Relaxed point defects in Li4Cs8SbAs3Ge12 (R3)

Each is one defect in a periodic cell, named by the atoms that it adds and removes. Nearby atoms may have rearranged, and its site needn't be the most stable one. Unless it was free, the lattice is the bulk crystal's, which may come from another functional.

Ge in place of one Cs atom (As6Cs15Ge25Li8Sb2, charge -1), relaxed in r2SCAN:
56
Lattice="-6.8045 -11.7858 0 -13.609 0 0 0 -7.8572 -11.1943" pbc="T T T"
Cs -13.643 -15.747 -11.08
Cs -6.719 -15.689 -9.872
Cs -10.145 -9.856 -9.905
Cs -3.364 -9.802 -9.93
Ge -17.001 -13.714 -9.704
Sb -13.547 -7.865 -9.686
Ge -6.777 -7.791 -9.743
Ge -10.214 -13.811 -9.638
Cs -16.882 -17.603 -8.581
Cs -10.132 -17.649 -8.62
Cs -13.57 -11.962 -8.506
Cs -6.798 -11.694 -8.445
Ge -13.314 -16.539 -7.571
Li -17.146 -13.784 -7.082
Li -10.191 -13.504 -7.075
Li -6.607 -7.679 -7.134
Li -13.586 -7.831 -6.857
Ge -8.177 -14.901 -6.256
Ge -16.983 -11.32 -6.261
As -10.074 -11.147 -6.26
Ge -11.341 -9.003 -6.26
As -19.266 -14.978 -6.185
Ge -14.876 -14.941 -6.201
Ge -15.718 -9.165 -6.228
As -4.614 -9.126 -6.23
Ge -8.826 -8.845 -6.196
Ge -13.768 -5.307 -6.203
Ge -12.274 -14.783 -6.138
Ge -7.832 -5.742 -5.673
Cs -6.739 -11.763 -4.424
Cs -13.465 -11.435 -4.265
Ge -16.987 -9.909 -4.167
Ge -10.064 -9.757 -4.187
Cs -3.118 -6.161 -4.207
Ge -13.783 -3.815 -4.146
Cs -10.957 -6.215 -3.989
Sb -6.646 -4.022 -3.984
Cs -10.237 -13.68 -2.964
Cs -16.954 -13.841 -2.936
Cs -6.835 -7.903 -2.8
Li -10.297 -9.804 -1.55
Li -16.961 -9.751 -1.539
Li -13.601 -3.994 -1.497
Li -6.884 -3.898 -1.316
Ge -19.128 -11.073 -0.79
Ge -8.059 -11.034 -0.759
Ge -13.61 -1.455 -0.777
Ge -14.902 -11.193 -0.653
As -12.378 -11.18 -0.684
As -17.141 -7.237 -0.602
Ge -15.879 -5.066 -0.624
Ge -10.135 -7.32 -0.548
Ge -8.897 -5.158 -0.467
As -11.391 -5.118 -0.505
Ge -4.774 -5.071 -0.511
Ge -6.796 -1.545 -0.499

Ge in place of one Cs atom (As6Cs15Ge25Li8Sb2, charge -3), loosely relaxed in r2SCAN:
56
Lattice="-6.8045 -11.7858 0 -13.609 0 0 0 -7.8572 -11.1943" pbc="T T T"
As -12.596 -18.092 -10.948
Ge -12.912 -15.764 -10.07
Cs -3.464 -9.819 -9.851
Cs -6.751 -15.708 -9.814
Ge -17.124 -13.648 -9.703
Ge -10.064 -13.418 -9.557
Cs -10.249 -9.72 -9.624
Ge -6.92 -8.151 -9.624
Sb -13.581 -7.854 -9.559
Cs -16.286 -17.309 -8.804
Cs -13.646 -12.137 -8.623
Cs -6.841 -11.77 -8.401
Cs -3.356 -6.036 -8.34
Ge -12.508 -15.438 -7.533
Li -17.034 -13.866 -7.015
Li -10.479 -13.827 -6.976
Li -6.874 -7.957 -6.993
Li -13.571 -7.875 -6.769
Ge -14.757 -15.009 -6.35
Ge -6.833 -5.481 -6.208
As -19.243 -14.989 -6.08
Ge -8.167 -14.996 -6.088
Ge -16.986 -11.36 -6.087
Ge -15.721 -9.198 -6.069
As -4.629 -9.169 -6.077
Ge -13.656 -5.373 -6.052
As -10.296 -11.305 -5.862
Ge -8.941 -9.194 -5.907
Ge -11.454 -9.072 -5.907
Cs -6.74 -11.835 -4.278
Cs -3.398 -5.969 -4.278
Cs -10.12 -5.823 -4.288
Cs -13.551 -11.812 -4.175
Sb -6.549 -3.803 -4.115
Ge -16.987 -9.914 -3.998
Ge -13.668 -3.895 -3.998
Ge -10.22 -9.825 -3.809
Cs -6.882 -7.761 -2.768
Cs -10.078 -2.029 -2.789
Cs -3.397 -1.958 -2.737
Cs -13.633 -7.818 -2.431
Li -6.882 -3.952 -1.503
Li -16.972 -9.836 -1.33
Li -13.55 -3.966 -1.337
Li -10.436 -9.798 -1.147
Ge -19.224 -11.023 -0.685
Ge -13.669 -1.429 -0.653
Ge -8.154 -11.026 -0.594
As -17.104 -7.242 -0.56
Ge -15.852 -5.095 -0.562
Ge -4.775 -5.072 -0.608
Ge -14.875 -11.281 -0.529
As -11.254 -4.936 -0.52
Ge -6.827 -1.654 -0.546
Ge -8.775 -5.104 -0.434
Ge -10.616 -7.339 -0.071

Ge in place of one Cs atom (As6Cs15Ge25Li8Sb2, charge +2, atomic moments summing to 0.4 μB), relaxed in r2SCAN:
56
Lattice="-6.8045 -11.7858 0 -13.609 0 0 0 -7.8572 -11.1943" pbc="T T T"
Ge -9.261 -13.09 -11.153
Ge -7.09 -9.029 -11.07
Ge -12.327 -16.413 -10.852
Cs -6.765 -15.763 -9.764
Cs -3.37 -9.761 -9.788
Ge -17.054 -13.679 -9.659
Cs -10.339 -9.82 -9.729
Ge -10.798 -14.434 -9.564
Sb -13.577 -7.861 -9.581
Ge -6.52 -6.958 -9.613
Cs -16.799 -17.484 -8.557
Cs -13.689 -12.054 -8.54
Cs -6.767 -11.82 -8.236
Cs -3.21 -6.002 -8.113
Li -17.106 -13.779 -6.992
Li -6.678 -7.895 -7.001
Li -10.209 -13.722 -6.932
Li -13.579 -7.864 -6.847
Ge -14.842 -15.007 -6.216
As -10.19 -11.218 -6.196
Ge -8.892 -9.066 -6.209
As -19.197 -15.012 -6.066
Ge -8.098 -14.999 -6.085
Ge -16.959 -11.32 -6.1
Ge -15.704 -9.157 -6.088
As -4.598 -9.139 -6.099
Ge -11.411 -9.031 -6.147
Ge -13.63 -5.382 -6.07
Ge -12.382 -14.93 -5.951
Ge -6.893 -5.411 -5.942
Cs -6.73 -11.824 -4.296
Cs -13.507 -11.659 -4.326
Cs -10.318 -5.949 -4.294
Cs -3.381 -5.953 -4.185
Ge -10.091 -9.806 -4.118
Ge -16.98 -9.877 -4.029
Ge -13.644 -3.922 -4.007
Sb -6.844 -3.918 -3.709
Cs -10.086 -13.704 -2.855
Cs -6.771 -7.977 -2.85
Cs -13.751 -7.793 -2.935
Cs -17.07 -13.683 -2.765
Li -10.174 -9.971 -1.528
Li -17.055 -9.625 -1.436
Li -13.671 -3.968 -1.399
Li -7.11 -3.776 -0.904
As -12.32 -11.201 -0.735
Ge -7.994 -11.069 -0.699
Ge -10.091 -7.468 -0.719
Ge -19.075 -11.079 -0.634
Ge -15.966 -5.027 -0.577
Ge -13.547 -1.48 -0.639
Ge -14.765 -10.675 -0.51
As -17.301 -7.158 -0.544
As -11.699 -5.541 -0.466
Ge -4.86 -4.954 -0.517

Ge in place of one Cs atom (As6Cs15Ge25Li8Sb2, charge -2, atomic moments summing to 0.4 μB), loosely relaxed in r2SCAN:
56
Lattice="-6.8045 -11.7858 0 -13.609 0 0 0 -7.8572 -11.1943" pbc="T T T"
Cs -13.65 -15.736 -11.054
Cs -6.705 -15.689 -9.87
Cs -10.152 -9.841 -9.894
Cs -3.363 -9.787 -9.935
Ge -16.994 -13.7 -9.69
Sb -13.54 -7.856 -9.702
Ge -6.778 -7.797 -9.726
Ge -10.227 -13.815 -9.62
Cs -10.139 -17.611 -8.577
Cs -16.836 -17.546 -8.531
Cs -13.577 -12.042 -8.473
Cs -6.813 -11.692 -8.431
Ge -13.316 -16.554 -7.602
Li -17.094 -13.806 -7.057
Li -6.588 -7.606 -7.088
Li -10.22 -13.538 -7.039
Li -13.581 -7.827 -6.86
Ge -14.817 -14.982 -6.328
Ge -8.152 -14.872 -6.282
Ge -16.983 -11.316 -6.259
As -10.109 -11.162 -6.271
Ge -11.337 -9.002 -6.259
As -19.208 -15.008 -6.172
Ge -15.73 -9.151 -6.238
As -4.629 -9.129 -6.224
Ge -8.81 -8.828 -6.177
Ge -13.772 -5.297 -6.213
Ge -12.198 -14.83 -6.09
Ge -7.915 -5.785 -5.676
Cs -6.746 -11.768 -4.437
Cs -13.473 -11.489 -4.278
Ge -16.982 -9.892 -4.168
Ge -10.063 -9.774 -4.194
Cs -3.212 -6.084 -4.246
Ge -13.787 -3.803 -4.161
Cs -10.978 -6.228 -3.991
Sb -6.679 -4.073 -3.969
Cs -16.891 -13.897 -3.013
Cs -10.279 -13.71 -3.005
Cs -6.829 -7.85 -2.825
Li -10.308 -9.799 -1.56
Li -16.959 -9.74 -1.531
Li -13.601 -3.99 -1.512
Li -6.876 -3.902 -1.332
Ge -19.13 -11.069 -0.818
Ge -8.063 -11.03 -0.774
Ge -13.611 -1.451 -0.794
As -12.384 -11.181 -0.673
Ge -14.909 -11.196 -0.637
As -17.146 -7.221 -0.596
Ge -15.885 -5.052 -0.622
Ge -10.126 -7.31 -0.543
As -11.385 -5.109 -0.497
Ge -4.779 -5.055 -0.474
Ge -6.805 -1.549 -0.493
Ge -8.889 -5.147 -0.429

Ge in place of one Li atom (As6Cs16Ge25Li7Sb2, charge +1), relaxed in r2SCAN:
56
Lattice="-6.8045 -11.7858 0 -13.609 0 0 0 -7.8572 -11.1943" pbc="T T T"
Cs -13.64 -15.832 -9.908
Cs -6.697 -15.75 -9.871
Cs -3.367 -9.87 -9.83
Cs -10.14 -9.793 -9.796
Ge -6.799 -7.869 -9.683
Ge -16.974 -13.748 -9.592
Sb -13.583 -7.889 -9.624
Ge -10.122 -13.936 -9.337
Cs -17.007 -17.668 -8.495
Cs -3.408 -6.092 -8.461
Cs -13.635 -11.809 -8.407
Cs -6.723 -11.716 -8.381
Li -6.562 -7.99 -7.078
Li -17.136 -13.84 -6.966
Li -13.564 -7.84 -6.869
Ge -10.584 -13.609 -6.762
Ge -12.351 -15.53 -6.439
Ge -14.848 -15.035 -6.286
As -19.574 -14.79 -6.209
As -9.829 -10.975 -6.244
Ge -13.795 -5.293 -6.18
Ge -8.483 -15.081 -6.082
Ge -16.88 -11.37 -6.079
Ge -15.617 -9.202 -6.074
As -4.51 -9.181 -6.095
Ge -11.333 -8.958 -6.125
Ge -7.187 -5.685 -6.078
Ge -8.813 -8.584 -6.013
Cs -13.399 -11.78 -4.286
Cs -6.731 -11.689 -4.317
Cs -3.406 -6.09 -4.172
Ge -10.054 -9.701 -4.069
Cs -10.422 -5.715 -4.05
Ge -13.853 -3.799 -4.07
Ge -16.901 -9.913 -4.011
Sb -6.736 -3.944 -4.011
Cs -16.977 -13.642 -2.769
Cs -13.641 -7.936 -2.756
Cs -6.759 -7.884 -2.75
Cs -3.384 -1.949 -2.705
Li -10.257 -9.839 -1.42
Li -17.002 -9.744 -1.393
Li -13.552 -3.983 -1.372
Li -6.842 -3.994 -1.212
Ge -19.142 -11.063 -0.696
Ge -8.063 -11.043 -0.691
Ge -13.601 -1.452 -0.726
Ge -14.888 -11.089 -0.555
As -12.373 -11.127 -0.578
As -17.001 -7.309 -0.47
Ge -15.735 -5.156 -0.475
Ge -4.645 -5.141 -0.471
Ge -6.835 -1.487 -0.548
Ge -10.238 -7.388 -0.275
Ge -8.961 -5.176 -0.166
As -11.474 -5.188 -0.133

Ge in place of one Li atom (As6Cs16Ge25Li7Sb2, charge +3), relaxed in r2SCAN:
56
Lattice="-6.8045 -11.7858 0 -13.609 0 0 0 -7.8572 -11.1943" pbc="T T T"
Cs -13.567 -15.722 -9.875
Cs -6.72 -15.396 -9.882
Cs -10.214 -9.884 -9.843
Cs -3.407 -9.801 -9.817
Sb -13.609 -7.256 -9.691
Ge -10.188 -13.76 -9.588
Ge -16.972 -13.662 -9.575
Ge -6.859 -7.837 -9.596
Cs -6.801 -11.676 -8.523
Cs -16.857 -17.564 -8.426
Cs -10.358 -17.606 -8.448
Cs -13.588 -11.94 -8.41
Li -17.124 -13.912 -6.974
Li -10.255 -13.659 -6.989
Ge -13.645 -8.028 -6.953
Li -6.677 -7.869 -6.98
As -19.211 -15.428 -6.217
Ge -8.112 -15.154 -6.224
Ge -14.863 -14.964 -6.211
Ge -12.332 -15.014 -6.223
Ge -9.002 -9.062 -6.197
Ge -6.818 -5.39 -6.232
Ge -16.983 -11.347 -6.141
As -10.444 -11.1 -6.143
As -4.4 -9.038 -6.149
Ge -13.955 -5.644 -5.996
Ge -15.496 -9.401 -5.889
Ge -11.437 -8.742 -5.908
Cs -6.754 -11.982 -4.512
Cs -13.506 -11.911 -4.101
Cs -3.475 -5.975 -4.116
Cs -10.106 -5.845 -4.1
Ge -13.606 -4.107 -4.055
Ge -17.022 -9.86 -3.972
Ge -10.233 -9.838 -3.995
Sb -6.777 -3.959 -3.955
Cs -3.429 -2.056 -2.776
Cs -10.106 -2.033 -2.755
Cs -6.809 -7.848 -2.744
Cs -13.612 -7.876 -2.593
Li -10.358 -9.787 -1.331
Li -16.986 -9.678 -1.321
Li -13.539 -4.027 -1.336
Li -6.809 -3.918 -1.234
Ge -19.093 -11.203 -0.84
Ge -8.19 -11.19 -0.795
Ge -14.933 -11.074 -0.469
As -12.411 -11.098 -0.474
Ge -10.148 -7.344 -0.462
As -11.426 -5.186 -0.466
Ge -8.933 -5.156 -0.462
Ge -15.725 -5.113 -0.459
Ge -4.627 -5.058 -0.466
Ge -13.628 -1.464 -0.522
Ge -6.848 -1.458 -0.465
As -17.023 -7.247 -0.438

Ge in place of one Li atom (As6Cs16Ge25Li7Sb2, charge -1), relaxed in r2SCAN:
56
Lattice="-6.8045 -11.7858 0 -13.609 0 0 0 -7.8572 -11.1943" pbc="T T T"
Cs -13.728 -15.854 -9.924
Cs -3.374 -9.84 -9.911
Cs -6.67 -15.712 -9.777
Cs -10.173 -9.758 -9.795
Ge -6.795 -7.856 -9.745
Ge -17.014 -13.73 -9.618
Sb -13.595 -7.886 -9.613
Ge -10.229 -13.883 -9.175
Cs -6.774 -11.647 -8.377
Cs -3.358 -5.978 -8.373
Cs -13.622 -11.876 -8.349
Cs -10.294 -5.859 -8.292
Li -6.583 -7.951 -7.125
Li -17.314 -13.853 -6.975
Li -13.573 -7.726 -6.787
Ge -10.69 -13.687 -6.65
Ge -12.498 -15.467 -6.509
Ge -7.987 -14.585 -6.395
Ge -14.989 -15.091 -6.265
As -9.963 -11.03 -6.238
Ge -13.933 -5.209 -6.172
Ge -16.93 -11.344 -6.144
Ge -15.607 -9.215 -6.149
As -4.501 -9.118 -6.14
Ge -11.323 -8.915 -6.092
Ge -8.79 -8.64 -6.009
Ge -7.242 -5.72 -6.04
As -18.739 -15.57 -5.764
Cs -6.702 -11.731 -4.395
Cs -13.4 -11.78 -4.344
Cs -3.386 -5.926 -4.295
Ge -16.899 -9.889 -4.065
Ge -10.025 -9.746 -4.071
Ge -13.832 -3.743 -4.147
Sb -6.753 -3.933 -4.026
Cs -10.178 -5.999 -3.631
Cs -17.064 -13.766 -2.93
Cs -10.105 -13.727 -2.916
Cs -13.679 -7.797 -2.872
Cs -6.639 -7.942 -2.783
Li -13.585 -3.998 -1.48
Li -17.009 -9.75 -1.415
Li -10.254 -9.787 -1.404
Li -6.928 -4.028 -1.219
Ge -19.15 -11.083 -0.701
As -12.388 -11.127 -0.658
Ge -8.068 -11.041 -0.695
Ge -13.624 -1.466 -0.718
Ge -14.904 -11.092 -0.614
Ge -6.851 -1.492 -0.604
As -17.042 -7.288 -0.508
Ge -15.765 -5.138 -0.497
Ge -4.677 -5.116 -0.511
Ge -10.273 -7.394 -0.091
As -11.539 -5.205 -0.107
Ge -9.027 -5.172 -0.013

Ge in place of one Li atom (As6Cs16Ge25Li7Sb2, charge -3), loosely relaxed in r2SCAN:
56
Lattice="-6.8045 -11.7858 0 -13.609 0 0 0 -7.8572 -11.1943" pbc="T T T"
Cs -13.511 -15.797 -9.955
Cs -6.657 -15.759 -9.826
Cs -3.344 -9.863 -9.826
Ge -16.934 -13.778 -9.732
Cs -10.262 -9.951 -9.716
Ge -10.195 -13.841 -9.613
Ge -6.864 -7.863 -9.57
Sb -13.553 -7.952 -9.077
Cs -13.589 -11.889 -8.46
Cs -10.217 -5.947 -8.437
Cs -6.84 -11.765 -8.315
Cs -3.239 -5.955 -8.312
Li -16.953 -13.914 -7.123
Li -10.187 -13.541 -6.962
Li -6.978 -8.024 -6.854
Ge -14.767 -15.083 -6.354
Ge -12.226 -15.077 -6.289
Ge -12.065 -9.201 -6.292
Ge -14.073 -7.429 -6.275
Ge -6.671 -5.481 -6.301
Ge -13.256 -5.041 -6.258
Ge -7.984 -14.836 -6.163
Ge -9.48 -8.827 -6.169
Ge -15.681 -9.368 -6.14
As -4.636 -9.19 -6.145
Ge -17.2 -11.513 -6.05
As -9.678 -11.299 -5.988
As -19.089 -14.312 -5.901
Cs -13.644 -11.915 -4.287
Cs -3.234 -5.953 -4.287
Cs -10.262 -5.845 -4.26
Ge -10.567 -9.841 -4.162
Cs -6.806 -11.544 -4.057
Ge -13.538 -3.784 -4.088
Ge -17.021 -9.933 -4.049
Sb -6.745 -3.994 -4.035
Cs -10.009 -13.596 -2.914
Cs -13.594 -7.931 -2.78
Cs -6.872 -7.908 -2.777
Cs -10.317 -1.924 -2.675
Li -10.175 -9.904 -1.456
Li -13.554 -3.857 -1.473
Li -17.127 -9.831 -1.426
Li -6.836 -3.918 -1.253
Ge -13.591 -1.428 -0.69
As -17.011 -7.296 -0.645
Ge -15.711 -5.157 -0.614
Ge -4.628 -5.107 -0.561
Ge -19.14 -11.161 -0.519
Ge -14.911 -11.056 -0.481
Ge -10.18 -7.414 -0.512
As -11.424 -5.216 -0.51
Ge -8.918 -5.248 -0.471
As -12.382 -11.14 -0.446
Ge -6.892 -1.472 -0.438
Ge -8.033 -11.068 -0.273

Ge in place of one Li atom (As6Cs16Ge25Li7Sb2, charge +2, atomic moments summing to 0.5 μB), relaxed in r2SCAN:
56
Lattice="-6.8045 -11.7858 0 -13.609 0 0 0 -7.8572 -11.1943" pbc="T T T"
Cs -13.557 -15.723 -9.865
Cs -6.722 -15.622 -9.882
Cs -10.17 -9.892 -9.895
Cs -3.342 -9.764 -9.844
Sb -13.387 -7.657 -9.737
Ge -10.171 -13.791 -9.585
Ge -16.981 -13.672 -9.561
Ge -6.843 -7.85 -9.592
Cs -6.78 -11.745 -8.521
Cs -16.869 -17.583 -8.411
Cs -10.272 -17.643 -8.446
Cs -13.577 -11.878 -8.417
Li -17.113 -13.873 -6.953
Li -10.24 -13.638 -6.978
Li -6.702 -7.885 -6.973
Ge -13.745 -7.942 -6.942
Ge -6.803 -5.391 -6.25
As -19.212 -15.335 -6.169
Ge -8.124 -15.111 -6.168
Ge -14.858 -14.971 -6.227
Ge -12.323 -15.012 -6.239
As -10.476 -11.083 -6.173
Ge -9.045 -9.025 -6.185
Ge -16.959 -11.326 -6.13
As -4.452 -9.058 -6.122
Ge -11.507 -8.771 -5.948
Ge -13.889 -5.568 -5.908
Ge -15.556 -9.323 -5.764
Cs -6.826 -11.928 -4.515
Cs -13.527 -11.901 -4.111
Cs -3.459 -5.989 -4.107
Cs -10.138 -5.849 -4.118
Ge -10.264 -9.801 -4.018
Ge -13.622 -3.972 -3.995
Sb -6.766 -3.96 -3.97
Ge -17.158 -9.939 -3.925
Cs -6.835 -7.843 -2.782
Cs -10.144 -2.039 -2.768
Cs -3.415 -2.018 -2.754
Cs -13.607 -7.876 -2.591
Li -10.32 -9.828 -1.339
Li -16.99 -9.695 -1.293
Li -13.533 -3.999 -1.317
Li -6.81 -3.921 -1.239
Ge -19.161 -11.094 -1.047
Ge -8.089 -11.054 -0.747
Ge -13.613 -1.459 -0.694
Ge -14.923 -11.08 -0.473
As -12.408 -11.086 -0.468
Ge -10.16 -7.369 -0.468
As -11.412 -5.194 -0.457
Ge -8.912 -5.199 -0.457
Ge -6.835 -1.459 -0.459
As -17.017 -7.262 -0.421
Ge -15.738 -5.116 -0.449
Ge -4.648 -5.089 -0.449

Ge in place of one Li atom (As6Cs16Ge25Li7Sb2, charge -2, atomic moments summing to 0.4 μB), loosely relaxed in r2SCAN:
56
Lattice="-6.8045 -11.7858 0 -13.609 0 0 0 -7.8572 -11.1943" pbc="T T T"
Cs -13.527 -15.794 -9.917
Cs -6.687 -15.691 -9.862
Cs -3.427 -9.887 -9.844
Ge -16.942 -13.78 -9.734
Cs -10.212 -9.978 -9.708
Ge -10.2 -13.838 -9.614
Ge -6.859 -7.869 -9.571
Sb -13.617 -7.969 -9.273
Cs -13.612 -11.912 -8.465
Cs -10.206 -5.939 -8.424
Cs -6.817 -11.767 -8.285
Cs -3.283 -5.933 -8.32
Li -16.958 -13.91 -7.129
Li -10.206 -13.515 -6.972
Li -6.944 -8.007 -6.868
Ge -14.782 -15.075 -6.344
Ge -12.24 -15.057 -6.279
Ge -12.002 -9.232 -6.313
Ge -6.678 -5.465 -6.29
Ge -13.267 -5.013 -6.323
Ge -15.679 -9.387 -6.226
Ge -9.416 -8.836 -6.168
Ge -14 -7.434 -6.164
Ge -7.989 -14.806 -6.142
As -4.628 -9.192 -6.129
Ge -17.202 -11.524 -6.023
As -19.081 -14.327 -5.863
As -9.587 -11.308 -5.948
Cs -13.631 -11.906 -4.302
Cs -3.242 -5.951 -4.289
Cs -10.274 -5.858 -4.279
Ge -10.565 -9.826 -4.189
Ge -16.949 -9.91 -4.072
Ge -13.549 -3.83 -4.096
Sb -6.758 -3.978 -4.026
Cs -6.753 -11.579 -3.937
Cs -10.085 -13.624 -2.944
Cs -6.902 -7.853 -2.839
Cs -13.564 -7.957 -2.7
Cs -10.247 -1.969 -2.684
Li -10.247 -9.87 -1.502
Li -13.545 -3.899 -1.464
Li -17.086 -9.824 -1.418
Li -6.827 -3.927 -1.245
As -16.997 -7.305 -0.639
Ge -15.713 -5.159 -0.611
Ge -4.628 -5.126 -0.576
Ge -14.92 -11.077 -0.473
As -12.397 -11.126 -0.452
Ge -10.187 -7.409 -0.511
As -11.426 -5.215 -0.511
Ge -8.924 -5.243 -0.475
Ge -13.645 -1.449 -0.546
Ge -19.173 -11.097 -0.409
Ge -8.092 -11.048 -0.41
Ge -6.876 -1.475 -0.446

Sb in place of one Cs atom (As6Cs15Ge24Li8Sb3, charge +2), relaxed in r2SCAN:
56
Lattice="-6.8045 -11.7858 0 -13.609 0 0 0 -7.8572 -11.1943" pbc="T T T"
Cs -13.65 -16.003 -10.027
Cs -6.602 -15.892 -10.012
Ge -16.931 -13.787 -9.693
Cs -10.172 -9.884 -9.659
Ge -6.953 -7.976 -9.712
Sb -13.524 -7.934 -9.657
Cs -3.425 -9.323 -9.616
Ge -10.039 -13.588 -9.279
Cs -16.973 -17.74 -8.532
Cs -13.807 -11.779 -8.529
Cs -6.552 -11.784 -8.492
Sb -10.17 -16.161 -7.928
Li -17.109 -13.899 -7.095
Li -6.595 -7.997 -7.105
Li -13.804 -7.971 -6.94
Li -10.277 -13.093 -6.746
Ge -14.74 -15.133 -6.473
Ge -6.586 -5.41 -6.46
As -19.523 -15.065 -6.436
Ge -12.223 -14.723 -6.376
Ge -13.964 -5.386 -6.34
Ge -8.365 -14.721 -6.091
Ge -17.006 -11.527 -6.028
Ge -15.741 -9.372 -6.031
As -4.633 -9.338 -6.029
Ge -8.94 -8.681 -5.906
Ge -11.477 -8.64 -5.898
As -10.248 -10.8 -5.847
Cs -6.882 -11.759 -4.322
Cs -3.357 -6.263 -4.326
Cs -13.469 -11.779 -4.233
Ge -13.846 -4.075 -4.242
Sb -6.521 -4.039 -4.168
Cs -10.194 -5.675 -4.136
Ge -16.996 -10.078 -3.965
Ge -10.193 -9.378 -3.802
Cs -17.018 -13.717 -2.756
Cs -13.719 -8.005 -2.758
Cs -6.655 -7.985 -2.797
Cs -3.374 -2.021 -2.566
Li -17.019 -9.78 -1.392
Li -13.526 -4.053 -1.435
Li -6.817 -4.075 -1.295
Li -10.298 -10.035 -1.191
Ge -19.083 -11.159 -0.74
Ge -8.001 -11.124 -0.721
Ge -13.546 -1.542 -0.727
Ge -15.023 -11.223 -0.6
As -12.515 -11.241 -0.593
As -16.969 -7.344 -0.574
Ge -15.701 -5.193 -0.569
Ge -4.601 -5.166 -0.56
Ge -6.956 -1.611 -0.561
Ge -8.887 -5.479 -0.318
As -11.456 -5.469 -0.155
Ge -10.146 -7.574 -0.127

Sb in place of one Cs atom (As6Cs15Ge24Li8Sb3, charge +4), relaxed in r2SCAN:
56
Lattice="-6.8045 -11.7858 0 -13.609 0 0 0 -7.8572 -11.1943" pbc="T T T"
Sb -4.464 -10.493 -10.718
Cs -13.517 -15.623 -9.845
Cs -6.945 -15.64 -9.737
Cs -10.15 -9.997 -9.702
Ge -10.296 -13.792 -9.601
Ge -6.389 -8.41 -9.558
Sb -13.52 -7.712 -9.594
Ge -17.181 -13.263 -9.486
Cs -13.823 -11.567 -8.479
Cs -3.375 -6.151 -8.432
Cs -10.216 -5.842 -8.248
Cs -6.959 -11.912 -8.077
Li -10.224 -13.6 -7.011
Li -6.735 -7.935 -6.857
Li -17.145 -13.742 -6.843
Li -13.645 -7.903 -6.802
Ge -14.855 -14.898 -6.373
Ge -12.333 -14.948 -6.382
Ge -6.761 -5.353 -6.399
Ge -13.746 -5.408 -6.174
As -19.214 -15.09 -6.053
Ge -8.146 -15.013 -6.149
As -10.205 -11.167 -6.092
Ge -15.812 -9.171 -6.104
Ge -11.458 -9.011 -6.089
Ge -8.938 -9.016 -6.062
Ge -17.028 -11.337 -5.776
As -4.622 -9.081 -5.838
Cs -13.488 -11.751 -4.414
Cs -6.789 -11.803 -4.263
Cs -3.415 -5.874 -4.284
Cs -10.208 -5.883 -4.195
Ge -13.715 -3.961 -4.053
Sb -6.813 -3.941 -4.125
Ge -10.19 -9.759 -4.016
Ge -16.952 -9.834 -3.807
Cs -10.09 -13.607 -3.104
Cs -6.869 -7.883 -2.817
Cs -13.512 -7.799 -2.843
Cs -10.224 -2.068 -2.829
Li -7.044 -4.032 -1.459
Li -13.561 -3.885 -1.455
Li -10.159 -9.789 -1.436
Li -16.834 -9.563 -1.215
Ge -6.692 -1.518 -0.9
Ge -13.452 -1.362 -0.763
Ge -7.928 -11.027 -0.653
Ge -18.754 -11.203 -0.522
Ge -10.272 -7.361 -0.504
Ge -5.034 -5.279 -0.464
As -11.546 -5.19 -0.465
Ge -9.042 -5.195 -0.473
Ge -15.998 -4.568 -0.382
As -11.911 -11.479 -0.31
As -16.826 -6.905 -0.346
Ge -14.506 -11.147 -0.129

Sb in place of one Cs atom (As6Cs15Ge24Li8Sb3, charge -2), loosely relaxed in r2SCAN:
56
Lattice="-6.8045 -11.7858 0 -13.609 0 0 0 -7.8572 -11.1943" pbc="T T T"
Sb -2.347 -10.777 -10.861
Cs -13.549 -15.752 -9.926
Cs -10.144 -9.853 -9.773
Ge -17.003 -14.031 -9.749
Ge -6.921 -7.829 -9.68
Ge -10.273 -13.698 -9.608
Sb -13.464 -7.704 -9.554
Cs -7.13 -15.502 -9.423
Cs -6.043 -11.431 -8.708
Cs -3.449 -6.418 -8.576
Cs -13.574 -11.738 -8.251
Cs -10.179 -5.858 -8.319
Li -17.113 -13.768 -7.087
Li -10.188 -13.633 -6.976
Li -6.757 -7.904 -6.994
Li -13.672 -7.75 -6.816
Ge -14.896 -14.971 -6.306
Ge -12.354 -14.994 -6.292
Ge -6.817 -5.379 -6.27
Ge -15.705 -9.165 -6.06
Ge -8.955 -9.014 -6.069
As -19.24 -14.952 -5.958
Ge -16.94 -11.323 -6.042
As -10.242 -11.146 -6.038
As -4.596 -9.143 -6.026
Ge -11.475 -8.961 -6.028
Ge -8.148 -14.923 -5.905
Ge -13.698 -5.316 -5.924
Cs -6.755 -11.74 -4.289
Cs -3.403 -5.983 -4.264
Cs -13.562 -11.758 -4.217
Cs -10.235 -5.794 -4.188
Ge -16.958 -9.876 -3.972
Ge -10.175 -9.719 -3.969
Sb -6.821 -3.907 -4.004
Ge -13.657 -3.858 -3.852
Cs -10.285 -13.612 -2.852
Cs -13.585 -7.83 -2.764
Cs -6.868 -7.812 -2.83
Cs -17.125 -13.651 -2.693
Li -16.798 -9.671 -1.513
Li -10.274 -9.792 -1.306
Li -13.714 -3.911 -1.193
Li -6.735 -3.947 -1.203
Ge -15.777 -5.509 -0.671
Ge -14.923 -10.994 -0.57
Ge -7.977 -10.838 -0.594
Ge -4.688 -5.461 -0.61
Ge -13.74 -1.378 -0.576
Ge -6.911 -1.419 -0.563
As -12.41 -11.103 -0.516
Ge -19.064 -10.466 -0.479
Ge -10.239 -7.277 -0.491
As -11.472 -5.079 -0.488
Ge -8.952 -5.127 -0.454
As -17.923 -8.015 -0.212
